Relaxed surfaces of CaPb2Te2MgO12 (I41md)

Miller indices refer to the conventional cell with roughly a = 6.8 Å, c = 19.3 Å. A slab's termination, or an adsorbate's site, needn't be the most stable one. Unless it was free, the lattice is the bulk crystal's, which may come from another functional.

A (110) slab (6 Ca, 6 Mg, 72 O, 12 Pb and 12 Te atoms), relaxed in r2SCAN+rVV10:
108
Lattice="9.6736 0 0 -4.8368 9.6691 0 0 0 29.2312" pbc="T T F"
O -0.522 1.856 7.212
O 4.458 7.536 7.35
O 4.297 1.445 7.485
O 3.94 4.894 7.747
O -1.147 5.186 7.651
O -0.938 7.982 7.746
Ca -4.71 9.642 8.247
Pb -0.156 3.343 8.431
Pb 4.782 3.077 8.511
Te 4.801 6.328 8.668
Te -0.342 6.534 8.693
Mg -0.096 9.632 8.704
O 0.927 5.112 9.118
O 5.887 4.912 9.406
O -3.788 7.764 9.418
O 0.912 7.891 9.41
O 6.069 1.555 9.508
O 1.172 1.652 9.491
O 3.478 6.515 9.97
O 8.269 0.139 10.052
O 3.338 0.062 10.192
O 3.415 2.976 10.17
O -1.445 3.165 10.177
O -1.413 6.355 10.202
Te 7.334 1.618 10.937
Ca 2.308 4.81 10.899
Te 2.367 1.57 10.958
Pb 2.385 8.086 10.998
Mg 7.204 4.786 11.076
Pb -2.566 8.009 11.138
O 6.355 0.191 11.804
O 1.395 2.994 11.83
O 6.352 3.069 11.834
O 1.396 0.146 11.911
O 6.1 6.328 12.015
O 1.246 6.472 11.986
O 8.603 1.521 12.397
O 3.638 1.63 12.426
O 3.833 4.999 12.526
O 3.893 7.933 12.549
O -0.994 4.928 12.561
O -1.006 7.813 12.56
Pb -0.03 3.14 13.398
Pb 4.78 3.201 13.35
Te -0.039 6.389 13.424
Te 4.76 6.425 13.427
Ca -0.019 9.647 13.395
Mg 4.787 9.644 13.431
O 0.903 4.928 14.303
O 5.67 4.959 14.271
O 0.938 7.805 14.277
O 5.698 7.91 14.257
O 1.002 1.529 14.413
O 5.908 1.648 14.407
O 3.42 6.364 14.818
O -1.348 6.483 14.824
O 8.158 0.094 14.928
O 3.252 0.125 14.961
O -1.48 2.97 14.955
O 3.279 3.076 14.974
Te 2.342 1.591 15.804
Te 7.216 1.554 15.808
Mg 2.368 4.81 15.801
Ca 7.236 4.812 15.836
Pb 2.388 7.975 15.833
Pb -2.475 8.035 15.881
O 6.261 0.093 16.67
O 1.414 0.164 16.706
O 6.249 2.979 16.671
O 1.475 3.099 16.682
O 1.348 6.356 16.834
O 6.056 6.464 16.806
O 3.681 1.494 17.216
O 8.501 1.637 17.245
O 3.814 4.98 17.32
O -0.9 5.026 17.428
O 3.814 7.829 17.401
O -0.903 7.903 17.397
Pb 4.689 3.174 18.094
Pb -0.033 3.251 18.233
Mg -0.051 9.62 18.155
Te 4.785 6.405 18.273
Te 0.079 6.452 18.294
Ca 4.726 9.645 18.332
O 5.843 1.521 19.029
O 5.757 4.897 19.039
O -3.841 7.811 19.061
O 0.973 8 19.054
O 1.014 4.974 19.179
O 1.06 1.68 19.261
O -1.187 6.389 19.723
O 3.591 6.486 19.74
O 3.469 0.077 19.825
O 3.467 2.929 19.813
O -1.507 3.056 19.821
O 8.182 0.277 20.114
Te 6.913 1.699 20.538
Mg 7.159 4.798 20.527
Te 2.383 1.494 20.563
Pb -2.473 7.911 20.72
Pb 2.262 8.177 20.8
Ca 2.545 4.807 20.984
O 1.521 0.059 21.484
O 6.317 3.147 21.486
O 6.108 0.351 21.58
O -2.958 6.28 21.746
O 2.039 2.702 21.881
O 1.896 6.691 22.02

A (100) slab (6 Ca, 6 Mg, 72 O, 12 Pb and 12 Te atoms), relaxed in r2SCAN+rVV10:
108
Lattice="6.8403 0 0 0 19.3381 0 0 0 24.8573" pbc="T T F"
O 0 0.285 7.527
O 0 16.337 7.458
O 0 12.605 7.634
O 0 6.334 7.715
O 0 9.79 7.676
O 0 3.156 7.764
O 2.04 1.502 8.819
O 4.801 1.502 8.819
Te 0 1.654 8.816
O 2.2 7.691 8.762
O 4.641 7.691 8.762
Ca 3.42 9.609 8.777
Ca 0 14.536 8.752
O 2.198 14.782 8.803
O 4.642 14.782 8.803
Pb 0 17.811 8.755
O 2.151 4.905 8.938
O 4.689 4.905 8.938
Pb 0 7.978 8.868
Te 0 11.277 8.891
O 2.007 11.325 8.877
O 4.833 11.325 8.877
Pb 3.42 3.092 9.024
Mg 0 4.806 8.951
O 2.218 17.621 9.028
O 4.622 17.621 9.028
Pb 3.42 12.913 9.092
Te 3.42 6.337 9.163
Te 3.42 16.177 9.223
Mg 3.42 19.318 9.158
O 0 0.173 10.114
O 0 9.785 10.234
O 0 3.04 10.267
O 0 12.658 10.278
O 0 6.426 10.519
O 0 16.124 10.538
O 3.42 6.483 10.995
O 3.42 0.093 11.139
O 3.42 2.951 11.122
O 3.42 9.834 11.099
O 3.42 15.948 11.053
O 3.42 12.773 11.205
Te 3.42 1.545 12.429
O 1.526 1.595 12.429
O 5.314 1.595 12.429
Pb 0 3.197 12.429
Ca 3.42 4.756 12.429
O 1.261 4.991 12.429
O 5.579 4.991 12.429
Te 0 6.453 12.429
O 1.273 7.975 12.429
O 5.567 7.975 12.429
Pb 3.42 8.134 12.429
Mg 0 9.651 12.429
O 1.494 11.176 12.429
O 5.347 11.176 12.429
Te 3.42 11.255 12.429
Pb 0 12.799 12.429
Mg 3.42 14.416 12.429
O 1.319 14.551 12.429
O 5.521 14.551 12.429
Te 0 16.006 12.429
O 1.341 17.479 12.429
O 5.499 17.479 12.429
Pb 3.42 17.665 12.429
Ca 0 19.284 12.429
O 3.42 0.093 13.719
O 3.42 2.951 13.736
O 3.42 12.773 13.652
O 3.42 9.834 13.758
O 3.42 15.948 13.805
O 3.42 6.483 13.862
O 0 6.426 14.339
O 0 16.124 14.319
O 0 3.04 14.59
O 0 9.785 14.623
O 0 12.658 14.579
O 0 0.173 14.744
Te 3.42 16.177 15.634
Te 3.42 6.337 15.694
Mg 3.42 19.318 15.699
Pb 3.42 3.092 15.833
Pb 3.42 12.913 15.765
O 2.218 17.621 15.83
O 4.622 17.621 15.83
Mg 0 4.806 15.907
O 2.151 4.905 15.92
O 4.689 4.905 15.92
O 2.04 1.502 16.038
O 4.801 1.502 16.038
Te 0 1.654 16.041
Pb 0 7.978 15.989
Te 0 11.277 15.966
O 2.007 11.325 15.98
O 4.833 11.325 15.98
O 2.2 7.691 16.095
O 4.641 7.691 16.095
Ca 3.42 9.609 16.08
Ca 0 14.536 16.105
O 2.198 14.782 16.054
O 4.642 14.782 16.054
Pb 0 17.811 16.102
O 0 3.156 17.094
O 0 6.334 17.142
O 0 9.79 17.181
O 0 12.605 17.223
O 0 0.285 17.331
O 0 16.337 17.399

A (101) slab (4 Ca, 4 Mg, 48 O, 8 Pb and 8 Te atoms), relaxed in r2SCAN+rVV10 with the first 27 atoms held:
72
Lattice="6.8403 0 0 -3.4201 10.2561 0 0 0 27.5682" pbc="T T F"
O 2.122 6.216 11.735
O 4.718 6.216 11.735
Pb 0 6.376 11.792
O 3.42 0.95 12.123
Ca 3.42 7.944 12.347
O 0 4.38 12.645
Te 0 9.438 12.875
O -1.922 9.525 12.906
O 1.922 9.525 12.906
O 3.42 4.327 13.105
Pb 0 0.755 13.431
O 0 7.635 13.61
Ca 3.42 2.246 13.959
O 1.249 2.436 14.026
O 5.591 2.436 14.026
Te 0 3.806 14.51
O 3.42 7.41 14.46
O 3.42 0.084 14.571
O -1.244 5.211 15.008
O 1.244 5.211 15.008
Pb 3.42 5.313 15.043
O 3.42 10.184 15.447
Mg 0 6.827 15.579
O 3.42 3.327 15.931
O -1.47 8.287 16.096
O 1.47 8.287 16.096
Te 3.42 8.364 16.123
O -1.388 5.354 7.2
O 1.388 5.354 7.2
Ca 3.42 4.37 7.442
O 3.42 9.603 7.926
Te 0 6.102 8.138
O 3.42 2.373 8.163
O -1.21 7.605 8.574
O 1.21 7.605 8.574
Pb 3.42 7.633 8.753
O 0 2.16 8.96
Mg 0 9.102 9.299
O 3.42 5.586 9.415
O 1.964 0.253 9.61
O 4.876 0.253 9.61
Te 0 0.417 9.584
O 0 5.291 9.839
Pb 3.42 1.822 10.115
O 3.42 8.918 10.415
Mg 0 3.322 10.704
O 2.115 3.535 10.799
O 4.726 3.535 10.799
O 0 8.466 11.187
O 0 1.334 11.345
Te 3.42 4.857 11.271
O 0 3.114 16.302
Pb 0 9.806 16.665
O 3.42 6.588 16.902
Mg 0 1.154 17.064
O 2.115 1.26 17.108
O 4.725 1.26 17.108
O 0 6.196 17.508
Te 3.42 2.608 17.721
O 3.42 9.36 17.756
O 2.155 3.997 18.23
O 4.685 3.997 18.23
Pb 0 3.936 18.347
O 0 8.947 18.653
O 0 1.934 18.908
Ca 3.42 5.745 19.008
Te 0 7.115 19.134
O 3.42 1.883 19.435
O -1.812 7.325 19.715
O 1.812 7.325 19.715
Pb 3.42 9.137 19.888
O 0 5.381 19.967

A (110) slab (10 Ca, 10 Mg, 120 O, 20 Pb and 20 Te atoms), relaxed in r2SCAN+rVV10 with the first 72 atoms held:
180
Lattice="9.6736 0 0 -4.8368 9.6691 0 0 0 38.9048" pbc="T T F"
O 3.458 6.375 14.785
O -1.359 6.479 14.765
O 8.17 0.097 14.91
O 3.302 0.168 14.941
O 8.173 2.968 14.907
O 3.298 3.113 14.945
Te 2.418 1.622 15.825
Te 7.255 1.551 15.825
Mg 2.418 4.826 15.825
Ca 7.255 4.802 15.825
Pb 2.418 7.973 15.825
Pb -2.418 8.055 15.825
O 6.34 0.097 16.74
O 1.535 0.168 16.708
O 6.337 2.968 16.743
O 1.539 3.113 16.704
O 1.379 6.375 16.864
O 6.196 6.479 16.884
O 3.797 1.541 17.204
O 8.614 1.644 17.184
O 3.922 4.931 17.328
O 3.919 7.803 17.325
O -0.883 5.003 17.36
O -0.88 7.947 17.364
Pb 4.837 3.138 18.243
Pb 0 3.22 18.243
Te 4.837 6.386 18.243
Te 0 6.457 18.243
Ca 4.837 9.637 18.243
Mg 0 9.661 18.243
O 0.883 5.003 19.127
O 0.88 7.947 19.123
O 5.752 4.931 19.158
O 5.755 7.803 19.161
O 5.876 1.541 19.283
O 1.06 1.644 19.303
O -1.379 6.375 19.622
O 3.478 6.479 19.602
O 3.333 0.097 19.747
O 3.336 2.968 19.744
O 8.139 0.168 19.778
O -1.539 3.113 19.782
Te 2.418 1.551 20.662
Te 7.255 1.622 20.662
Ca 2.418 4.802 20.662
Mg 7.255 4.826 20.662
Pb -2.418 7.973 20.662
Pb 2.418 8.055 20.662
O 6.372 0.168 21.545
O 6.376 3.113 21.541
O 1.503 0.097 21.577
O 1.5 2.968 21.58
O 6.216 6.375 21.701
O 1.359 6.479 21.721
O 8.634 1.541 22.041
O 3.777 1.644 22.02
O -0.915 4.931 22.165
O 3.953 5.003 22.197
O -0.918 7.803 22.162
O 3.957 7.947 22.2
Pb 0 3.138 23.08
Pb 4.837 3.22 23.08
Te 0 6.386 23.08
Te 4.837 6.457 23.08
Ca 0 9.637 23.08
Mg 4.837 9.661 23.08
O 0.915 4.931 23.995
O 5.72 5.003 23.963
O 0.918 7.803 23.998
O -3.957 7.947 23.96
O 1.039 1.541 24.119
O 5.896 1.644 24.14
O -0.471 1.869 7.202
O 4.503 7.548 7.345
O 4.36 1.457 7.477
O -1.105 5.196 7.643
O 3.996 4.903 7.732
O -0.895 7.994 7.739
Ca -4.664 9.654 8.24
Pb -0.115 3.353 8.427
Pb 4.833 3.088 8.511
Te 4.843 6.337 8.662
Te -0.302 6.544 8.685
Mg -0.052 9.644 8.701
O 0.967 5.124 9.112
O 5.926 4.923 9.412
O -3.753 7.775 9.419
O 0.95 7.903 9.409
O 6.099 1.564 9.531
O 1.196 1.663 9.504
O 8.309 0.153 10.038
O 3.512 6.521 9.956
O 3.437 2.992 10.144
O 3.371 0.077 10.175
O -1.412 3.178 10.166
O -1.373 6.365 10.193
Te 7.385 1.63 10.942
Ca 2.341 4.82 10.899
Te 2.408 1.586 10.957
Pb 2.435 8.1 10.983
Mg 7.252 4.794 11.077
Pb -2.52 8.024 11.127
O 6.424 0.199 11.82
O 1.454 0.157 11.923
O 1.452 3.004 11.85
O 6.41 3.077 11.855
O 6.164 6.343 12.021
O 1.316 6.492 12.004
O 8.671 1.534 12.384
O 3.707 1.643 12.397
O -0.923 4.928 12.537
O 3.895 5.006 12.494
O -0.945 7.826 12.534
O 3.952 7.948 12.527
Pb 0.025 3.145 13.425
Pb 4.824 3.209 13.358
Te 0.002 6.395 13.411
Te 4.801 6.435 13.406
Ca 0.028 9.66 13.383
Mg 4.829 9.662 13.431
O 0.933 4.95 14.324
O 5.696 4.978 14.273
O 0.938 7.814 14.305
O -3.952 7.924 14.263
O 1.035 1.539 14.454
O 5.899 1.649 14.468
O -1.357 6.484 24.436
O 3.454 6.374 24.451
O 3.278 0.143 24.632
O 8.189 0.115 24.581
O -1.481 2.98 24.6
O 3.303 3.09 24.642
Te 2.383 1.6 25.499
Te 7.257 1.561 25.494
Ca -2.391 4.826 25.522
Mg 2.411 4.827 25.473
Pb -2.432 8.043 25.547
Pb 2.444 7.98 25.48
O 6.332 0.093 26.368
O 1.477 0.171 26.411
O 6.31 2.991 26.371
O 1.534 3.113 26.378
O 1.415 6.369 26.521
O 6.125 6.477 26.508
O 3.745 1.509 26.883
O 8.571 1.657 26.901
O 3.873 4.992 26.981
O -0.845 7.911 27.05
O -0.832 5.033 27.085
O 3.871 7.839 27.055
Pb 4.735 3.19 27.778
Mg -0.003 9.629 27.828
Pb 0.017 3.266 27.921
Te 4.827 6.42 27.948
Te 0.13 6.464 27.963
Ca 4.76 9.655 28.006
O 5.882 1.531 28.711
O 5.789 4.912 28.73
O 1.006 8.012 28.739
O -3.818 7.827 28.761
O 1.094 1.687 28.949
O 1.054 4.988 28.867
O -1.156 6.399 29.374
O 3.615 6.498 29.401
O 3.507 0.089 29.493
O 3.503 2.941 29.486
O -1.469 3.068 29.495
O 8.222 0.29 29.792
Te 2.425 1.503 30.243
Te 6.954 1.71 30.219
Mg 7.203 4.81 30.204
Pb -2.422 7.922 30.394
Pb 2.304 8.188 30.478
Ca 2.591 4.82 30.665
O 1.577 0.068 31.173
O 6.36 3.159 31.166
O 6.15 0.362 31.262
O -2.895 6.292 31.428
O 2.085 2.714 31.56
O 1.948 6.703 31.703
